Relaxed surfaces of Rh6Mn4O19 (P-1)

Miller indices refer to the conventional cell with roughly a = 5.4 Å, b = 7.0 Å, c = 16.1 Å, alpha = 88.7°, beta = 96.8°, gamma = 73.0°. A slab's termination, or an adsorbate's site, needn't be the most stable one. Unless it was free, the lattice is the bulk crystal's, which may come from another functional.

A (012) slab (16 Mn, 76 O and 24 Rh atoms, net moment 36.1 μB), relaxed in r2SCAN:
116
Lattice="5.3605 0 0 0.7245 20.8083 0 0 0 24.366" pbc="T T F"
O 0.697 17.468 7.064
O 3.567 16.686 7.277
O 2.847 0.693 7.423
O 0.056 1.263 7.471
O 2.811 5.157 7.535
O 5.499 5.642 7.551
Rh 1.685 16.017 7.661
Mn 4.602 18.233 7.841
O 2.741 9.645 7.865
O 5.522 10.132 7.878
O 2.617 14.199 8.013
Rh 1.974 20.694 8.031
O 5.565 14.726 8.106
Mn 3.954 1.84 8.266
Rh 1.268 4.349 8.269
Rh 3.972 6.404 8.323
O 2.945 19.02 8.451
Mn 1.297 8.912 8.593
Rh 3.959 10.882 8.619
O 5.628 19.715 8.637
O 2.336 2.787 8.824
Mn 1.249 13.322 8.889
Rh 3.918 15.478 8.883
O 4.939 3.39 8.958
O 2.32 7.34 9.061
O 5.08 7.884 9.077
O 5.024 12.405 9.318
O 2.323 11.842 9.426
O 2.146 16.336 9.568
O 4.679 17.179 9.636
O 1.193 0.351 9.9
O 3.918 1.066 9.891
O 1.126 4.967 10.085
O 3.874 5.601 10.058
Rh 2.861 18.083 10.186
O 1.246 9.519 10.275
O 3.852 10.131 10.367
Mn 5.67 20.347 10.374
Rh 2.228 1.897 10.582
O 1.226 13.996 10.561
O 3.832 14.578 10.641
Mn 4.89 4.111 10.664
Rh 2.233 6.409 10.815
Rh 4.952 8.618 10.92
O 1.229 18.827 10.961
O 4.059 19.438 11.017
Mn 2.269 10.948 11.079
Rh 4.93 13.099 11.21
O 3.317 3.348 11.305
O 0.539 2.644 11.359
Mn 2.288 15.322 11.382
Rh 5.094 17.68 11.517
O 3.337 7.764 11.613
O 0.644 7.173 11.657
O 0.706 11.634 11.783
O 3.318 12.221 11.955
O 0.704 16.092 12.007
O 3.225 16.937 12.009
O 4.973 0.19 12.357
O 2.133 1.036 12.359
O 4.879 4.906 12.411
O 2.131 5.493 12.583
O 2.193 9.954 12.709
O 4.86 9.363 12.753
Rh 3.828 20.256 12.849
Mn 0.549 1.805 12.984
O 2.298 14.484 13.007
O 4.881 13.78 13.061
Rh 3.268 4.029 13.156
Mn 0.568 6.18 13.287
O 4.863 18.498 13.349
Rh 3.245 8.509 13.446
O 2.333 19.109 13.405
Rh 0.604 10.718 13.552
O 4.365 2.55 13.725
Mn 3.308 13.017 13.702
O 1.611 3.131 13.805
Rh 0.609 15.231 13.784
O 4.345 6.997 13.999
Mn 3.252 17.589 13.992
O 1.591 7.608 14.091
Rh 0.7 19.853 14.18
O 4.324 11.527 14.308
O 1.711 12.16 14.281
O 4.28 16.061 14.475
O 1.644 16.777 14.466
O 4.243 20.756 14.73
O 0.691 0.791 14.798
O 0.514 5.286 14.94
O 3.174 4.723 15.048
O 3.117 9.244 15.289
O 0.517 9.788 15.305
O 3.258 13.737 15.408
Rh 4.279 1.649 15.483
Mn 1.588 3.805 15.477
O 0.501 14.34 15.542
Rh 4.238 6.246 15.748
O 3.294 18.221 15.729
Mn 1.54 8.215 15.773
O 5.977 18.915 15.915
Rh 4.226 10.723 16.043
Rh 1.569 12.779 16.097
Mn 4.243 15.287 16.1
O 2.632 2.402 16.26
Rh 1.588 17.242 16.335
O 0.22 2.928 16.353
O 2.675 6.995 16.488
O 5.456 7.483 16.501
Mn 4.32 19.703 16.525
Rh 1.152 1.111 16.705
O 2.699 11.486 16.815
O 5.386 11.971 16.832
O 2.781 15.865 16.895
O 5.35 16.435 16.944
O 4.631 0.442 17.089
O 2.865 20.467 17.302

A (010) slab (16 Mn, 76 O and 24 Rh atoms, net moment 35.7 μB), relaxed in r2SCAN:
116
Lattice="5.3605 0 0 1.9862 16.0391 0 0 0 27.914" pbc="T T F"
O 3.428 4.167 7.209
O 0.935 4.824 7.647
O 3.914 6.964 7.709
O 2.099 13.653 7.687
Mn 2.484 5.693 7.796
Mn 3.498 2.69 8.101
O 1.481 7.33 8.11
O 0.714 0.3 8.169
Rh 6.574 15.199 8.235
O 4.896 14.143 8.252
O 3.424 0.792 8.36
Rh 2.107 12.022 8.529
Rh 2.976 8.537 8.556
O 4.854 9.375 8.708
O 1.879 2.626 8.826
O 1.986 10.099 9.116
Rh 5.203 7.432 9.174
O 4.635 2.952 9.429
O 5.754 11.92 9.413
Rh 0.857 4.158 9.461
O 2.552 5.183 9.517
Rh 1.835 0.809 9.586
O 3.308 12.474 9.904
Mn 4.836 13.604 9.934
O 5.14 5.655 10.014
O 6.439 14.546 10.06
Mn 5.801 10.199 10.157
O 3.414 7.62 10.284
O 3.796 15.059 10.402
O 0.272 0.922 10.812
O 5.93 8.335 10.83
Mn 3.568 5.705 11.016
O 3.024 1.403 11.129
O 4.199 10.314 11.145
Mn 4.591 2.402 11.278
O 0.786 3.473 11.308
Rh 2.188 15.149 11.556
O 3.562 4.012 11.679
O 1.492 10.751 11.709
Rh 3.175 11.851 11.768
O 4.823 12.965 11.806
Rh 4.104 8.534 11.895
O 1.977 5.901 11.973
O 2.071 13.334 12.31
O 4.501 6.492 12.534
Rh 1 7.437 12.621
O 5.942 15.231 12.671
Rh 1.884 4.106 12.78
Rh 2.903 0.786 13.027
O 2.486 8.644 12.967
O 3.285 15.695 13.024
O 4.547 1.905 13.053
Mn 5.837 13.441 13.312
O 5.298 9.06 13.401
O 1.796 2.31 13.544
Mn 1.55 10.215 13.491
O 3.123 11.131 13.612
O 5.595 4.2 13.92
O 5.85 11.685 13.994
O 2.962 4.754 14.302
Mn 4.535 5.67 14.423
O 4.289 13.575 14.37
O 6.148 6.826 14.513
Mn 5.608 2.444 14.602
O 2.8 0.19 14.89
O 3.599 7.241 14.947
O 6.898 13.981 14.861
Rh 3.182 15.099 14.887
Rh 4.201 11.779 15.134
O 0.143 0.655 15.243
Rh 5.085 8.449 15.293
O 1.584 9.393 15.38
O 4.014 2.551 15.604
O 4.108 9.984 15.941
Rh 1.981 7.351 16.019
O 1.262 2.921 16.108
Rh 2.91 4.035 16.146
O 4.593 5.134 16.205
O 2.523 11.873 16.235
Rh 3.897 0.736 16.358
O 5.299 12.413 16.606
Mn 6.855 13.483 16.636
O 1.886 5.572 16.769
O 3.061 14.483 16.785
Mn 2.517 10.181 16.898
O 5.516 7.55 17.084
O 5.813 14.964 17.102
O 2.289 0.827 17.512
O 2.671 8.266 17.63
Mn 5.644 5.687 17.757
O 5.006 1.34 17.854
O 6.305 10.231 17.9
Mn 1.249 2.281 17.98
O 2.777 3.411 18.011
Rh 4.25 15.076 18.328
O 3.533 10.702 18.397
O 5.691 3.965 18.501
Rh 5.228 11.728 18.453
O 6.811 12.934 18.485
Rh 6.242 8.454 18.74
O 4.099 5.787 18.798
O 4.206 13.259 19.088
O 1.231 6.511 19.206
Rh 3.978 3.863 19.385
Rh 3.109 7.348 19.358
O 2.661 15.094 19.554
Rh 4.871 0.687 19.679
O 1.189 1.742 19.662
O 5.371 15.586 19.745
O 4.604 8.556 19.804
Mn 2.587 13.195 19.813
Mn 3.601 10.192 20.118
O 3.986 2.232 20.227
O 2.171 8.922 20.205
O 5.15 11.061 20.267
O 2.657 11.719 20.705

A (011) slab (16 Mn, 76 O and 24 Rh atoms, net moment 34.3 μB), relaxed in r2SCAN with the first 51 atoms held:
116
Lattice="5.3605 0 0 -1.3249 17.3192 0 0 0 28.358" pbc="T T F"
Rh -0.408 5.513 11.444
Mn -0.753 15.704 11.425
Rh 4.014 12.707 11.607
O 0.648 3.911 11.739
O 4.889 1.492 11.797
O 3.345 4.462 11.854
O 2.139 2.022 12.134
Rh 3.246 0.443 12.212
Mn 2.265 7.612 12.204
O 2.976 16.124 12.253
O 2.178 13.277 12.52
O 1.27 10.714 12.62
O 0.242 16.751 12.627
O -0.666 14.189 12.727
Mn 0.572 2.534 13.044
Rh -0.409 9.703 13.036
O 3.896 11.342 12.995
O 0.698 8.125 13.114
O 4.853 5.684 13.393
O 2.189 6.236 13.508
O 3.308 8.655 13.45
Rh 2.859 14.759 13.641
Rh 3.245 4.633 13.803
Mn 2.265 11.762 13.823
O 4.361 3.038 13.944
O 3.201 0.514 14.208
O 0.561 1.16 14.344
O 1.61 3.59 14.253
Rh 0.612 6.771 14.535
Mn 0.309 16.94 14.487
O 1.231 15.267 14.566
O 0.697 12.338 14.667
Rh -0.261 14.02 14.7
O 4.059 15.843 14.803
O -0.478 9.827 14.994
O 3.228 13.099 14.965
O 2.284 10.489 15.122
Mn 3.31 8.845 15.333
Rh 4.279 1.689 15.365
O 4.355 7.306 15.54
O 1.753 7.883 15.691
O 3.133 4.8 15.78
O 0.531 5.377 15.931
Mn 1.577 3.839 16.138
Rh 0.607 10.994 16.107
O 2.602 2.194 16.349
O 0.004 2.856 16.477
O 0.334 16.903 16.507
O -0.497 14.159 16.668
O 4.19 0.345 16.804
Rh 3.822 15.982 16.771
O 2.791 3.211 7.189
O 0.123 3.702 7.363
O 2.176 0.539 7.724
Rh 1.247 2.218 7.676
O 4.978 1.161 8.1
Rh 3.953 4.161 8.297
O 2.755 7.366 8.791
O 0.178 7.846 8.945
Rh 0.856 16.691 9.131
O 2.312 4.818 9.296
Mn 1.298 6.456 9.265
O -0.287 5.353 9.464
O 1.16 2.251 9.599
O 3.883 2.895 9.742
Mn 4.919 1.327 9.851
Rh 3.973 8.339 9.871
O -0.839 16.939 10.04
O 3.367 0.318 10.245
O 2.698 11.706 10.398
O 3.645 14.318 10.423
O 0.778 15.179 10.485
O 0.26 12.203 10.587
Rh 1.759 13.504 10.564
Rh 2.238 3.422 10.714
Mn 1.283 10.583 10.848
O 2.323 8.993 10.901
O -0.325 9.606 11
O 1.244 6.536 11.058
O 3.856 7.107 11.327
O 2.329 14.74 16.931
Rh 4.308 5.962 16.987
O 4.282 11.538 17.035
Mn 3.251 13.117 17.025
O 3.274 9.05 17.207
O 1.648 12.217 17.239
O 0.513 9.61 17.491
Mn 2.594 0.886 17.608
Rh 1.574 7.989 17.612
Rh 0.7 15.207 17.896
O 1.521 4.047 18.026
O 2.712 6.462 18.098
O 0.049 7.015 18.112
Mn 4.239 10.289 18.333
Rh -0.064 2.912 18.448
O 4.276 4.582 18.412
O 1.028 1.325 18.511
O -1.111 15.88 18.71
O 3.608 1.936 18.78
O 3.291 13.198 18.879
O 1.42 16.679 19.012
Mn 2.675 4.794 19.143
Rh 1.586 12.079 19.16
O 2.781 10.59 19.271
O 0.616 13.797 19.269
O -0.006 11.12 19.498
Rh -0.356 17.29 19.943
Mn -1.048 14.362 20.099
O -0.139 2.975 20.373
O 2.745 3.765 20.511
Mn 3.68 2.078 20.573
O 4.682 0.457 20.879
Rh 1.874 16.428 20.927
O 2.271 0.933 21.133
O 2.866 14.855 21.067
O -0.001 15.658 21.105

A (01-1) slab (16 Mn, 76 O and 24 Rh atoms, net moment 36.2 μB), relaxed in r2SCAN:
116
Lattice="5.3605 0 0 -0.0631 17.461 0 0 0 26.5153" pbc="T T F"
O 3.02 15.138 7.216
O 3.68 9.01 7.445
O 4.877 2.513 7.547
O 5.057 6.258 7.455
O 3.656 12.579 7.552
Rh 5.056 4.428 7.69
Rh 4.397 16.298 7.823
Mn 3.689 10.918 7.897
O 0.65 17.193 8.008
O 3.364 0.275 8.341
O 2.389 6.619 8.324
O 1.22 13.14 8.282
O 1.992 10.618 8.423
O 3.267 3.998 8.502
Rh 1.991 8.651 8.533
Rh 4.212 7.426 8.645
Mn 2.796 13.969 8.61
Mn 3.595 2.147 8.725
O 4.486 14.856 9.088
O 0.84 4.379 9.305
O 4.809 10.813 9.268
O 1.906 1.799 9.528
O 0.342 8.383 9.498
Rh 1.756 17.273 9.535
Mn 2.41 5.224 9.644
O 1.811 15.292 9.644
Rh 1.125 11.862 9.688
O 3.179 8.675 10.103
O 2.825 12.772 10.13
O 4.571 1.96 10.236
O 4.044 6.15 10.209
O 0.15 16.934 10.641
Rh 0.877 2.952 10.693
Mn 4.872 9.597 10.711
Rh 0.152 14.963 10.72
O 1.516 6.398 10.834
O 0.073 12.992 10.827
O 2.568 3.938 11.085
O 1.084 10.432 11.106
O 2.939 17.264 11.199
Rh 3.005 7.362 11.581
Mn 4.569 0.681 11.678
O 3.825 10.805 11.716
Mn 3.81 12.704 11.744
O 5.177 4.137 11.839
Rh 5.249 6.086 11.816
O 3.89 14.612 11.775
O 0.812 1.615 12.118
O 4.887 8.178 12.063
O 1.223 14.934 12.313
O 3.57 2.008 12.704
Mn 3.528 3.832 12.668
O 2.234 12.429 12.735
Rh 2.839 15.957 12.718
O 2.067 8.506 12.835
Rh 2.154 10.47 12.776
O 3.44 5.838 12.855
O 4.499 16.978 13.127
O 4.834 12.629 13.389
Rh 1.882 1.677 13.74
O 1.969 3.64 13.681
O 0.595 6.308 13.66
Mn 0.508 8.314 13.848
O 0.466 10.138 13.811
Rh 1.133 13.65 13.797
O 1.738 17.178 13.78
O 2.749 14.674 14.202
O 3.224 10.531 14.397
O 4.509 3.969 14.452
Rh 4.147 6.061 14.699
O 4.219 8.01 14.676
O 0.083 14.995 14.74
O 0.21 1.342 14.799
Mn 4.827 11.465 14.837
Mn 0.162 16.904 14.771
Rh 1.031 4.784 14.934
O 1.033 12.344 15.316
O 2.952 1.715 15.409
O 1.468 8.208 15.431
O 2.52 5.749 15.682
O 3.9 16.616 15.688
Mn 4.524 2.549 15.804
Rh 3.158 9.195 15.822
Rh 3.821 14.644 15.795
O 3.822 12.674 15.874
O -0.008 5.996 16.306
O 4.825 10.186 16.279
O 0.857 3.471 16.412
O 1.148 16.835 16.385
Rh 2.91 0.285 16.828
Mn 1.626 6.922 16.872
O 2.162 14.315 16.871
O 3.693 3.764 17.017
O 2.129 10.348 16.987
Rh 2.217 12.334 16.98
O 4.587 1.333 17.248
O 3.196 7.768 17.21
O 4.847 14.751 17.427
Mn 0.44 10 17.79
Rh 5.184 4.721 17.87
Mn 1.176 15.638 17.905
Rh 2.045 3.495 17.982
O 0.769 8.149 18.014
O 2.043 1.528 18.092
O 1.647 5.527 18.192
O 0.672 11.871 18.175
O 2.753 16.468 18.234
O 3.322 12.414 18.508
Mn 0.347 1.229 18.618
Rh 4.936 13.309 18.692
Rh 4.34 7.718 18.825
O 4.519 9.634 18.968
O 0.317 17.028 18.963
O 0.356 3.137 19.07
O 4.339 5.889 19.06
O 0.952 14.469 19.299
